Relaxed structures from a DFT study of the reaction Si-H + H2O → Si-OH + H2 of one molecule with one Si-H bond in hydrogenated amorphous silicon carbonitride (SiCN:H) with 39% H (modelled as Si36N22C28H54)

They can include metastable forms, forms that only their symmetry keeps from distorting, and reference structures, such as a clean host or a free molecule. Many lattices were held, and may come from another functional. Learned potentials proposed many of the starting structures, and made any amorphous part.

A cell of the film with the gas or its products, at a minimum along the reaction's path (28 C, 56 H, 22 N, 1 O and 36 Si atoms), relaxed in r2SCAN+rVV10:
143
Lattice="11.5693 0.2679 -0.4327 0.2692 11.4984 0.0281 -0.4302 0.0328 11.6362" pbc="T T T"
C 7.859 11.142 0.1
Si 8.803 1.056 0.305
H 8.257 3.47 0.282
C 5.326 6.943 0.278
N 4.945 3.047 0.392
H 0.37 3.524 0.594
H 11.39 8.521 0.714
H 3.56 9.783 0.667
C 0.166 2.474 0.781
H 0.615 5.405 0.897
C 8.002 2.662 0.987
Si 3.404 3.735 0.955
H 6.11 6.845 1.037
H 11 2.747 1.15
Si 3.645 6.846 1.069
C 0.708 8.896 1.113
H 4.764 10.876 1.063
C 5.031 0.31 1.228
Si 1.753 1.571 1.181
Si 0.333 10.734 1.183
C 10.153 0.354 1.544
Si 6.26 3.136 1.556
Si 6.961 11.082 1.802
N 1.772 11.477 1.828
H 10.7 1.243 1.886
H 8.566 2.911 1.904
H 6.41 4.567 1.943
C 3.348 5.258 1.968
C 2.888 2.461 2.269
H 4.046 8.968 2.298
H 11.545 6.914 2.477
C 3.447 8.068 2.485
Si 4.293 1.294 2.6
H 4.278 5.13 2.551
Si 1.635 8.486 2.701
N 6.26 9.827 2.834
N 7.772 0.41 2.954
N 5.706 2.252 2.967
H 6.857 9.043 3.104
Si 9.669 11.321 3.219
H 9.635 9.833 3.3
C 0.907 6.939 3.404
Si 2.111 5.519 3.451
Si 2.093 11.371 3.511
H 5.615 6.79 3.65
N 1.429 9.817 3.804
C 3.629 0.111 3.899
Si 2.066 2.691 3.904
N 1.128 4.149 3.924
Si 6.859 1.47 3.991
Si 4.283 7.346 4.043
N 1.011 1.299 4.123
Si 5.323 10.407 4.234
H 7.291 3.643 4.272
H 0.664 7.089 4.466
N 7.72 2.793 4.639
H 5.406 4.357 4.72
H 10.778 5.786 4.722
N 3.336 5.939 4.671
H 1.098 9.541 4.715
N 10.244 0.291 4.757
Si 11.358 1.64 4.896
N 10.492 3.15 4.926
C 5.89 0.406 5.158
C 4.728 8.832 5.164
Si -0.014 4.275 5.276
H 9.514 8.698 5.269
C 3.212 2.789 5.421
Si 4.119 4.519 5.437
Si 4.138 1.082 5.459
H 8.554 5.636 5.493
H 3.845 9.133 5.748
Si 8.938 3.186 5.782
H 5.484 8.491 5.889
H 8.313 9.83 5.913
H 6.487 0.242 6.063
C 9.302 9.39 6.091
H 1.499 10.192 6.197
Si 10.627 10.698 6.223
C 8.61 4.936 6.333
H 0.76 8.573 6.325
N 0.95 4.262 6.718
C 0.763 9.589 6.747
N 0.731 1.502 6.792
Si 1.916 2.828 6.873
H 7.643 4.967 6.853
N 3.788 0.307 6.951
H 1.441 5.124 6.965
H 9.377 5.3 7.026
H 9.252 8.804 7.014
H 4.495 10.885 7.022
N 4.387 4.878 7.09
N 8.514 2.167 7.182
H 7.553 2.513 7.327
H 4.01 5.75 7.458
H 5.495 2.714 7.867
C 10.616 11.567 7.912
H 7.168 11.067 7.956
H 2.903 8.837 8.249
Si 0.313 0.915 8.348
Si 4.428 3.665 8.31
H 2.639 7.269 8.316
Si 8.793 0.987 8.418
Si 1.629 9.613 8.39
Si 3.283 0.824 8.498
C 2.83 2.666 8.482
O 2.681 6.373 8.688
N 7.741 11.39 8.731
H 0.178 5.322 8.915
C 2.025 11.339 8.897
H 9.258 8.663 9.175
H 5.568 1.109 9.335
H 10.895 6.879 9.349
C 11.308 5.869 9.445
Si 10.889 10.408 9.428
N 0.181 2.23 9.535
H 4.84 4.266 9.595
H 10.488 5.171 9.651
H 2.659 6.539 9.657
N 0.609 8.934 9.652
C 4.649 0.722 9.781
H 6.647 9.327 9.846
C 9.392 9.416 9.966
H 5.123 11.159 10.02
H 8.504 2.711 10.093
Si 1.785 2.751 10.052
Si 7.761 10.284 10.107
C 8.985 1.724 10.178
Si 10.787 1.883 10.44
H 3.544 9.49 10.604
Si 1.891 11.312 10.725
H 9.653 8.856 10.869
N 1.976 4.112 11.147
C 0.03 11.331 11.087
H 6.332 0.229 11.236
H 5.028 6.171 11.18
Si 1.336 8.556 11.226
C 2.299 1.42 11.257
Si 0.966 5.524 11.262
C 2.735 9.753 11.296
Si 4.134 1.432 11.438
N 1.965 6.949 11.422
H 5.043 7.932 11.402

A cell of the film with the gas or its products, at a minimum along the reaction's path (28 C, 56 H, 22 N, 1 O and 36 Si atoms), relaxed in r2SCAN+rVV10:
143
Lattice="11.5693 0.2679 -0.4327 0.2692 11.4984 0.0281 -0.4302 0.0328 11.6362" pbc="T T T"
H 5.43 7.91 -0.164
C 7.797 11.123 0.129
Si 8.74 1.038 0.327
H 8.193 3.451 0.293
C 5.291 6.939 0.325
N 4.883 3.025 0.4
H 0.384 5.411 0.539
H 0.324 3.506 0.569
H 11.339 8.5 0.731
H 3.485 9.78 0.708
C 0.108 2.462 0.783
C 7.938 2.646 1.001
Si 3.336 3.717 0.952
Si 3.592 6.829 1.089
H 6.072 6.835 1.086
C 0.652 8.883 1.136
H 4.704 10.859 1.09
C 4.971 0.295 1.247
Si 1.687 1.55 1.196
H 10.942 2.756 1.153
Si 0.27 10.714 1.205
C 10.092 0.339 1.564
Si 6.195 3.122 1.567
Si 6.899 11.069 1.827
N 1.708 11.46 1.85
H 10.636 1.231 1.905
H 8.503 2.899 1.917
H 6.343 4.555 1.944
C 3.282 5.234 1.968
C 2.824 2.445 2.278
H 3.984 8.951 2.319
H 11.485 6.893 2.427
C 3.388 8.049 2.502
Si 4.231 1.284 2.615
H 4.198 5.085 2.568
Si 1.575 8.467 2.719
N 6.199 9.814 2.857
N 7.71 0.404 2.975
N 5.64 2.248 2.986
H 6.796 9.03 3.128
Si 9.603 11.297 3.236
H 9.552 9.809 3.3
Si 2.039 5.497 3.443
C 0.831 6.911 3.388
Si 2.037 11.35 3.53
H 5.548 6.771 3.673
N 1.378 9.794 3.829
C 3.57 0.104 3.917
Si 2.005 2.673 3.917
N 1.058 4.124 3.917
Si 6.792 1.462 4.009
N 0.955 1.277 4.145
Si 4.216 7.334 4.058
H 7.219 3.641 4.305
Si 5.259 10.393 4.256
H 0.556 7.041 4.444
N 7.642 2.788 4.67
H 10.687 5.732 4.698
N 3.257 5.924 4.662
Si 11.472 4.494 4.825
H 1.084 9.511 4.75
N 10.457 11.74 4.803
Si 11.294 1.594 4.91
N 10.418 3.097 4.927
H 5.36 4.418 4.947
C 5.829 0.395 5.176
C 4.656 8.819 5.181
H 9.447 8.66 5.273
C 3.145 2.781 5.45
Si 4.08 1.074 5.479
Si 3.992 4.54 5.513
H 8.508 5.606 5.58
Si 8.877 3.143 5.805
H 3.766 9.122 5.753
H 5.396 8.479 5.921
H 8.25 9.785 5.934
H 6.428 0.233 6.08
C 9.24 9.343 6.103
H 1.442 10.138 6.24
Si 10.568 10.646 6.243
H 0.698 8.519 6.342
C 8.595 4.887 6.401
N 0.865 4.216 6.7
N 0.658 1.452 6.81
H 1.424 5.061 6.833
C 0.701 9.529 6.777
Si 1.829 2.782 6.882
N 3.735 0.287 6.966
H 7.658 4.918 6.97
H 9.192 8.747 7.02
H 4.457 10.871 7.029
H 9.402 5.225 7.062
N 8.442 2.1 7.184
N 4.034 4.928 7.19
H 7.47 2.421 7.306
H 4.389 5.851 7.46
C 10.55 11.516 7.934
H 5.428 2.837 7.981
H 7.126 10.983 7.979
O 5.135 7.494 8.3
H 2.773 8.656 8.322
Si 0.25 0.855 8.365
Si 8.727 0.937 8.436
Si 4.268 3.703 8.379
Si 1.562 9.529 8.427
Si 3.219 0.783 8.513
C 2.742 2.619 8.494
H 4.29 7.939 8.481
H 11.245 5.042 8.712
H 0.76 6.107 8.706
N 7.675 11.341 8.757
C 1.969 11.276 8.911
H 10.85 6.724 9.161
H 5.557 7.401 9.166
H 9.191 8.635 9.203
H 5.498 1.103 9.342
N 0.11 2.184 9.541
C 0.091 5.728 9.485
Si 10.824 10.372 9.462
H 4.623 4.359 9.655
N 0.534 8.901 9.699
C 4.588 0.701 9.794
H 6.581 9.298 9.912
C 9.326 9.38 10.003
H 5.08 11.141 10.029
Si 1.712 2.708 10.063
H 8.434 2.675 10.099
Si 7.701 10.254 10.148
C 8.916 1.689 10.192
Si 10.719 1.853 10.455
H 3.499 9.483 10.653
Si 1.828 11.282 10.742
H 9.593 8.813 10.901
N 1.932 4.086 11.126
Si 0.987 5.547 11.093
C -0.034 11.307 11.107
H 4.994 6.173 11.22
H 6.272 0.206 11.259
C 2.234 1.392 11.272
Si 1.29 8.534 11.257
C 2.678 9.742 11.332
Si 4.071 1.408 11.453
N 1.935 6.947 11.454

A cell of the film with the gas or its products, at a minimum along the reaction's path (28 C, 56 H, 22 N, 1 O and 36 Si atoms), relaxed in r2SCAN+rVV10:
143
Lattice="11.5693 0.2679 -0.4327 0.2692 11.4984 0.0281 -0.4302 0.0328 11.6362" pbc="T T T"
C 7.789 11.12 0.126
Si 8.731 1.035 0.322
H 8.185 3.449 0.285
C 5.296 6.941 0.329
N 4.873 3.031 0.398
H 0.311 3.508 0.571
H 0.429 5.432 0.621
H 11.326 8.504 0.742
C 0.097 2.464 0.784
H 3.428 9.819 0.755
C 7.929 2.646 0.995
Si 3.327 3.72 0.952
Si 3.595 6.836 1.081
H 6.068 6.871 1.101
C 0.642 8.883 1.146
H 4.703 10.863 1.086
C 4.966 0.301 1.246
Si 1.677 1.555 1.2
H 10.931 2.756 1.154
Si 0.261 10.717 1.208
C 10.082 0.339 1.565
Si 6.188 3.126 1.564
Si 6.894 11.073 1.826
H 10.625 1.233 1.903
H 8.496 2.899 1.91
H 6.338 4.559 1.939
N 1.694 11.466 1.857
C 3.271 5.242 1.961
C 2.817 2.449 2.281
H 3.979 8.954 2.317
H 11.473 6.907 2.451
C 3.383 8.051 2.5
Si 4.226 1.288 2.615
H 4.188 5.095 2.559
Si 1.57 8.471 2.727
N 6.194 9.82 2.857
N 7.703 0.409 2.976
N 5.633 2.255 2.986
H 6.79 9.036 3.126
Si 9.597 11.299 3.239
H 9.539 9.811 3.301
Si 2.031 5.502 3.439
C 0.827 6.918 3.401
Si 2.032 11.354 3.534
H 5.547 6.767 3.662
N 1.38 9.798 3.837
C 3.566 0.109 3.918
Si 2.001 2.678 3.921
N 1.053 4.129 3.919
Si 6.785 1.468 4.01
Si 4.218 7.335 4.048
N 0.954 1.282 4.152
H 7.238 3.648 4.282
Si 5.256 10.399 4.257
H 0.566 7.047 4.462
N 7.636 2.793 4.672
H 10.673 5.731 4.695
N 3.258 5.927 4.654
Si 11.462 4.496 4.824
H 1.137 9.507 4.772
N 10.457 11.737 4.805
Si 11.29 1.594 4.914
N 10.412 3.096 4.925
H 5.366 4.428 5.003
C 5.824 0.402 5.179
C 4.672 8.814 5.176
H 9.492 8.649 5.252
Si 4.074 1.078 5.48
C 3.141 2.79 5.456
Si 3.977 4.549 5.516
H 8.509 5.618 5.626
Si 8.873 3.14 5.806
H 3.804 9.085 5.794
H 5.447 8.473 5.88
H 8.284 9.732 5.965
H 6.424 0.238 6.081
C 9.287 9.309 6.101
Si 10.59 10.637 6.243
H 0.746 8.538 6.339
H 1.473 10.166 6.265
C 8.594 4.876 6.427
N 0.851 4.222 6.703
N 0.649 1.456 6.816
H 1.411 5.068 6.828
C 0.734 9.542 6.788
Si 1.818 2.788 6.888
N 3.702 0.294 6.96
H 7.655 4.885 6.994
H 9.277 8.692 7.006
H 4.311 10.83 7.001
H 9.397 5.195 7.102
N 8.437 2.094 7.179
N 3.972 4.96 7.194
H 7.468 2.421 7.308
H 4.109 5.936 7.441
H 6.611 6.99 7.84
C 10.548 11.509 7.933
H 5.416 2.929 7.998
H 7.084 11.016 7.986
H 6.377 7.523 8.307
O 2.921 8.529 8.318
Si 0.249 0.847 8.369
Si 8.723 0.93 8.431
Si 4.228 3.75 8.402
Si 1.585 9.507 8.44
Si 3.21 0.787 8.516
C 2.731 2.627 8.5
H 0.616 6.061 8.728
H 11.124 5.021 8.843
N 7.668 11.339 8.753
C 1.969 11.267 8.916
H 3.042 7.889 9.033
H 9.181 8.637 9.194
H 5.49 1.134 9.34
H 10.77 6.719 9.267
N 0.102 2.179 9.543
Si 10.819 10.369 9.46
C -0.002 5.714 9.561
H 4.55 4.43 9.673
N 0.535 8.903 9.705
C 4.585 0.718 9.79
H 6.563 9.302 9.9
C 9.316 9.379 9.996
H 5.087 11.158 10.014
Si 1.698 2.709 10.068
H 8.425 2.671 10.092
Si 7.689 10.251 10.141
C 8.909 1.686 10.188
Si 10.709 1.851 10.456
H 3.514 9.511 10.72
Si 1.82 11.286 10.745
H 9.58 8.807 10.892
N 1.918 4.091 11.128
Si 0.976 5.553 11.123
C -0.043 11.306 11.11
H 5.024 6.16 11.248
H 6.263 0.203 11.257
C 2.225 1.397 11.277
Si 1.281 8.545 11.269
N 1.947 6.958 11.427
H 5.005 7.926 11.44
C 2.665 9.758 11.366
Si 4.063 1.414 11.452

A cell of the film after the reaction, with the volatile product taken out (28 C, 54 H, 22 N, 1 O and 36 Si atoms), relaxed in r2SCAN+rVV10:
141
Lattice="11.5693 0.2679 -0.4327 0.2692 11.4984 0.0281 -0.4302 0.0328 11.6362" pbc="T T T"
C 7.788 11.115 0.123
Si 8.73 1.031 0.321
H 8.184 3.445 0.287
C 5.296 6.94 0.334
N 4.874 3.031 0.4
H 0.312 3.508 0.574
H 0.428 5.432 0.619
H 11.326 8.504 0.743
C 0.098 2.464 0.786
H 3.428 9.819 0.756
C 7.928 2.641 0.996
Si 3.327 3.719 0.953
Si 3.595 6.835 1.082
H 6.067 6.869 1.109
C 0.643 8.882 1.147
H 4.704 10.862 1.085
C 4.967 0.299 1.247
Si 1.678 1.553 1.202
H 10.932 2.755 1.156
Si 0.262 10.716 1.209
C 10.081 0.337 1.565
Si 6.188 3.123 1.566
Si 6.895 11.07 1.825
H 10.623 1.232 1.903
H 8.496 2.893 1.91
H 6.343 4.555 1.945
N 1.694 11.465 1.858
C 3.271 5.241 1.963
C 2.818 2.448 2.282
H 3.979 8.953 2.318
H 11.474 6.905 2.45
C 3.383 8.051 2.501
Si 4.226 1.285 2.616
H 4.189 5.094 2.56
Si 1.57 8.47 2.728
N 6.194 9.818 2.858
N 7.704 0.406 2.975
N 5.632 2.252 2.987
H 6.79 9.033 3.126
Si 9.597 11.297 3.239
H 9.541 9.809 3.303
Si 2.031 5.501 3.44
C 0.827 6.916 3.401
Si 2.032 11.353 3.536
H 5.547 6.765 3.66
N 1.379 9.797 3.838
C 3.566 0.106 3.92
Si 2.001 2.676 3.922
N 1.054 4.128 3.92
Si 6.786 1.465 4.009
Si 4.218 7.334 4.048
N 0.954 1.281 4.153
H 7.236 3.643 4.28
Si 5.257 10.396 4.258
H 0.565 7.046 4.461
N 7.636 2.79 4.67
H 10.677 5.732 4.694
N 3.258 5.926 4.655
Si 11.464 4.496 4.825
H 1.132 9.506 4.773
N 10.457 11.737 4.805
Si 11.289 1.595 4.915
N 10.413 3.098 4.926
H 5.365 4.425 5.004
C 5.824 0.399 5.18
C 4.673 8.811 5.179
H 9.487 8.652 5.254
Si 4.075 1.076 5.482
C 3.142 2.788 5.457
Si 3.977 4.547 5.516
H 8.502 5.613 5.585
Si 8.871 3.145 5.804
H 3.805 9.084 5.795
H 5.448 8.469 5.883
H 8.283 9.739 5.967
H 6.426 0.234 6.082
C 9.284 9.313 6.103
Si 10.59 10.639 6.244
H 0.743 8.536 6.342
H 1.473 10.164 6.265
C 8.585 4.888 6.402
N 0.852 4.221 6.704
N 0.649 1.457 6.817
H 1.412 5.067 6.829
C 0.733 9.541 6.79
Si 1.819 2.787 6.889
N 3.705 0.293 6.962
H 7.645 4.914 6.967
H 9.274 8.698 7.009
H 4.317 10.83 7.005
H 9.387 5.223 7.07
N 8.44 2.104 7.184
N 3.97 4.96 7.194
H 7.471 2.43 7.313
H 4.082 5.938 7.441
C 10.549 11.512 7.933
H 5.415 2.932 7.998
H 7.082 11.028 7.985
O 2.919 8.527 8.32
Si 0.25 0.848 8.37
Si 8.725 0.935 8.432
Si 4.226 3.751 8.403
Si 1.585 9.507 8.441
Si 3.211 0.787 8.517
C 2.731 2.626 8.502
H 0.617 6.061 8.726
H 11.126 5.02 8.841
N 7.67 11.345 8.751
C 1.97 11.267 8.917
H 3.041 7.892 9.04
H 9.188 8.638 9.195
H 5.49 1.135 9.341
H 10.77 6.717 9.264
N 0.103 2.178 9.546
Si 10.82 10.372 9.461
C -0.002 5.713 9.559
H 4.547 4.429 9.675
N 0.535 8.904 9.706
C 4.586 0.718 9.792
H 6.573 9.292 9.878
C 9.319 9.382 9.996
H 5.088 11.158 10.014
Si 1.699 2.708 10.069
H 8.427 2.673 10.096
Si 7.689 10.249 10.134
C 8.911 1.688 10.19
Si 10.711 1.851 10.459
H 3.515 9.511 10.722
Si 1.821 11.286 10.745
H 9.581 8.812 10.894
N 1.919 4.091 11.13
Si 0.976 5.553 11.123
C -0.041 11.306 11.111
H 6.262 0.2 11.255
C 2.227 1.397 11.278
H 5.026 6.158 11.254
Si 1.281 8.545 11.269
N 1.947 6.957 11.427
H 5.009 7.923 11.445
C 2.666 9.758 11.367
Si 4.064 1.413 11.453

A cell of the film after the reaction, with the volatile product taken out (28 C, 54 H, 22 N, 1 O and 36 Si atoms), relaxed in r2SCAN+rVV10:
141
Lattice="11.5693 0.2679 -0.4327 0.2692 11.4984 0.0281 -0.4302 0.0328 11.6362" pbc="T T T"
H 5.455 7.9 -0.166
C 7.795 11.11 0.122
Si 8.738 1.027 0.321
H 8.191 3.441 0.287
C 5.306 6.94 0.342
N 4.883 3.029 0.401
H 0.404 5.436 0.55
H 0.323 3.507 0.572
H 11.335 8.501 0.741
C 0.107 2.463 0.786
H 3.436 9.817 0.759
C 7.936 2.637 0.996
Si 3.335 3.717 0.953
Si 3.602 6.832 1.086
H 6.074 6.852 1.117
C 0.651 8.879 1.148
H 4.712 10.86 1.083
C 4.976 0.296 1.246
Si 1.686 1.55 1.202
H 10.942 2.755 1.156
Si 0.27 10.713 1.208
C 10.089 0.334 1.565
Si 6.197 3.12 1.567
Si 6.902 11.065 1.825
H 10.63 1.229 1.902
H 8.504 2.889 1.91
H 6.352 4.551 1.947
N 1.703 11.462 1.858
C 3.278 5.238 1.964
C 2.827 2.445 2.282
H 3.984 8.95 2.321
H 11.483 6.898 2.441
C 3.389 8.048 2.504
Si 4.234 1.281 2.616
H 4.195 5.089 2.562
Si 1.576 8.466 2.729
N 6.2 9.813 2.857
N 7.712 0.4 2.975
N 5.64 2.248 2.988
H 6.794 9.026 3.123
Si 9.606 11.293 3.239
H 9.551 9.804 3.302
Si 2.038 5.497 3.441
C 0.833 6.911 3.398
Si 2.039 11.349 3.536
H 5.552 6.761 3.662
N 1.384 9.794 3.838
C 3.573 0.102 3.92
Si 2.009 2.673 3.921
N 1.061 4.123 3.919
Si 6.794 1.459 4.009
Si 4.224 7.331 4.051
N 0.962 1.277 4.153
H 7.24 3.638 4.284
Si 5.264 10.392 4.257
H 0.564 7.039 4.457
N 7.644 2.784 4.67
H 10.684 5.726 4.692
N 3.263 5.923 4.656
Si 11.47 4.49 4.823
H 1.133 9.505 4.771
N 10.466 11.731 4.806
Si 11.297 1.59 4.915
N 10.419 3.092 4.925
H 5.372 4.421 5.004
C 5.832 0.393 5.179
C 4.681 8.807 5.179
H 9.503 8.644 5.256
Si 4.083 1.072 5.481
C 3.15 2.783 5.456
Si 3.983 4.544 5.516
H 8.513 5.604 5.578
Si 8.879 3.139 5.804
H 3.814 9.081 5.798
H 5.457 8.464 5.883
H 8.295 9.735 5.959
H 6.434 0.228 6.08
C 9.296 9.308 6.102
Si 10.601 10.634 6.245
H 1.486 10.153 6.265
C 8.594 4.883 6.398
H 0.752 8.527 6.35
N 0.857 4.212 6.701
N 0.659 1.45 6.816
H 1.406 5.063 6.841
C 0.744 9.534 6.792
Si 1.828 2.782 6.887
N 3.718 0.292 6.964
H 7.653 4.913 6.961
H 9.279 8.695 7.01
H 4.341 10.832 7.01
H 9.395 5.219 7.066
N 8.45 2.1 7.185
N 3.978 4.958 7.193
H 7.485 2.436 7.323
H 4.053 5.94 7.442
C 10.558 11.507 7.934
H 5.422 2.935 7.996
H 7.085 11.03 7.986
O 2.932 8.529 8.32
Si 0.258 0.845 8.37
Si 8.735 0.93 8.432
Si 4.232 3.751 8.403
Si 1.596 9.506 8.444
Si 3.22 0.785 8.518
C 2.739 2.624 8.501
H 11.264 5.04 8.703
H 0.729 6.15 8.712
N 7.679 11.339 8.75
C 1.979 11.266 8.918
H 3.084 7.926 9.061
H 10.818 6.699 9.182
H 9.202 8.63 9.2
H 5.499 1.136 9.342
N 0.112 2.176 9.546
C 0.082 5.732 9.489
Si 10.83 10.369 9.462
H 4.552 4.429 9.676
N 0.546 8.903 9.708
C 4.595 0.718 9.792
H 6.58 9.287 9.879
C 9.329 9.378 9.998
H 5.098 11.158 10.014
Si 1.708 2.705 10.069
H 8.433 2.666 10.096
Si 7.698 10.244 10.133
C 8.918 1.682 10.19
Si 10.718 1.85 10.459
H 3.526 9.511 10.726
Si 1.83 11.284 10.746
H 9.59 8.814 10.899
N 1.93 4.089 11.126
Si 0.993 5.555 11.091
C -0.032 11.305 11.111
H 5.034 6.17 11.248
H 6.27 0.195 11.256
C 2.235 1.395 11.278
Si 1.291 8.543 11.272
N 1.958 6.956 11.429
C 2.675 9.757 11.369
Si 4.073 1.412 11.454

A cell of the film after the gas was taken out (28 C, 54 H, 22 N and 36 Si atoms), relaxed in r2SCAN+rVV10:
140
Lattice="11.5693 0.2679 -0.4327 0.2692 11.4984 0.0281 -0.4302 0.0328 11.6362" pbc="T T T"
C 7.847 11.128 0.115
Si 8.79 1.045 0.314
H 8.244 3.459 0.282
C 5.348 6.954 0.337
N 4.933 3.045 0.395
H 0.371 3.518 0.566
H 0.441 5.424 0.563
H 11.392 8.516 0.722
H 3.536 9.8 0.708
C 0.158 2.474 0.779
Si 3.386 3.734 0.949
C 7.987 2.654 0.99
H 10.993 2.765 1.149
Si 3.648 6.845 1.085
H 6.118 6.877 1.112
C 0.705 8.898 1.129
H 4.758 10.877 1.078
C 5.025 0.313 1.24
Si 1.739 1.565 1.192
Si 0.323 10.728 1.197
C 10.142 0.35 1.555
Si 6.248 3.138 1.559
Si 6.951 11.081 1.817
N 1.759 11.476 1.846
H 10.683 1.245 1.894
H 8.555 2.905 1.905
H 6.403 4.569 1.939
C 3.333 5.251 1.968
C 2.876 2.461 2.274
H 4.034 8.969 2.314
H 11.535 6.912 2.416
C 3.438 8.068 2.5
Si 4.283 1.3 2.608
H 4.249 5.099 2.567
Si 1.625 8.484 2.713
N 6.249 9.831 2.853
N 7.761 0.417 2.966
N 5.691 2.266 2.98
H 6.841 9.043 3.118
Si 9.656 11.311 3.228
H 9.602 9.822 3.295
Si 2.086 5.516 3.434
C 0.879 6.928 3.381
Si 2.088 11.366 3.525
H 5.6 6.787 3.674
N 1.43 9.811 3.825
C 3.622 0.122 3.913
Si 2.056 2.691 3.911
N 1.108 4.141 3.912
Si 6.845 1.478 4
Si 4.266 7.353 4.049
N 1.009 1.295 4.142
Si 5.313 10.414 4.25
H 7.29 3.655 4.276
H 0.6 7.057 4.437
N 7.694 2.802 4.663
H 10.732 5.746 4.686
N 3.305 5.947 4.657
H 1.131 9.531 4.746
N 10.512 11.753 4.796
Si 11.346 1.61 4.905
N 10.468 3.112 4.918
H 5.415 4.444 4.98
C 5.882 0.414 5.171
Si -0.051 4.242 5.248
C 4.716 8.834 5.179
H 9.518 8.671 5.261
C 3.197 2.804 5.447
Si 4.133 1.096 5.472
Si 4.032 4.565 5.508
H 8.555 5.621 5.565
Si 8.928 3.158 5.797
H 3.838 9.132 5.77
H 5.48 8.496 5.897
H 8.319 9.789 5.933
H 6.484 0.253 6.073
C 9.311 9.349 6.096
H 1.51 10.161 6.237
Si 10.634 10.658 6.237
H 0.771 8.541 6.33
C 8.64 4.904 6.388
N 0.906 4.234 6.694
N 0.708 1.472 6.806
H 1.455 5.084 6.833
C 0.77 9.548 6.773
Si 1.876 2.804 6.88
N 3.785 0.318 6.961
H 7.7 4.932 6.952
H 9.271 8.749 7.011
H 4.48 10.89 7.021
H 9.441 5.247 7.053
N 8.499 2.121 7.179
N 4.042 4.97 7.187
H 7.533 2.453 7.315
H 4.159 5.943 7.451
C 10.608 11.529 7.925
H 5.469 2.928 7.976
H 7.162 11.028 7.969
H 2.865 8.675 8.321
Si 0.306 0.868 8.361
Si 8.785 0.951 8.427
Si 4.292 3.756 8.392
Si 1.645 9.534 8.421
Si 3.27 0.81 8.511
C 2.788 2.645 8.493
H 11.282 5.048 8.735
H 0.766 6.136 8.721
N 7.73 11.359 8.744
C 2.028 11.294 8.905
H 10.861 6.719 9.195
H 9.252 8.646 9.193
H 5.552 1.146 9.335
N 0.161 2.197 9.538
C 0.115 5.74 9.506
Si 10.885 10.383 9.451
H 4.627 4.425 9.665
N 0.598 8.916 9.69
C 4.645 0.734 9.785
H 6.635 9.306 9.871
C 9.382 9.395 9.989
H 5.143 11.174 10.011
Si 1.758 2.724 10.064
H 8.489 2.688 10.092
Si 7.752 10.262 10.127
C 8.97 1.701 10.184
Si 10.771 1.864 10.451
H 3.556 9.492 10.655
Si 1.884 11.296 10.736
H 9.645 8.83 10.889
N 1.977 4.103 11.127
Si 1.032 5.564 11.105
C 0.022 11.32 11.1
H 6.321 0.213 11.248
H 5.076 6.178 11.249
C 2.287 1.408 11.268
Si 1.347 8.55 11.251
C 2.735 9.759 11.33
Si 4.123 1.429 11.447
N 1.985 6.961 11.457
H 5.059 7.941 11.454
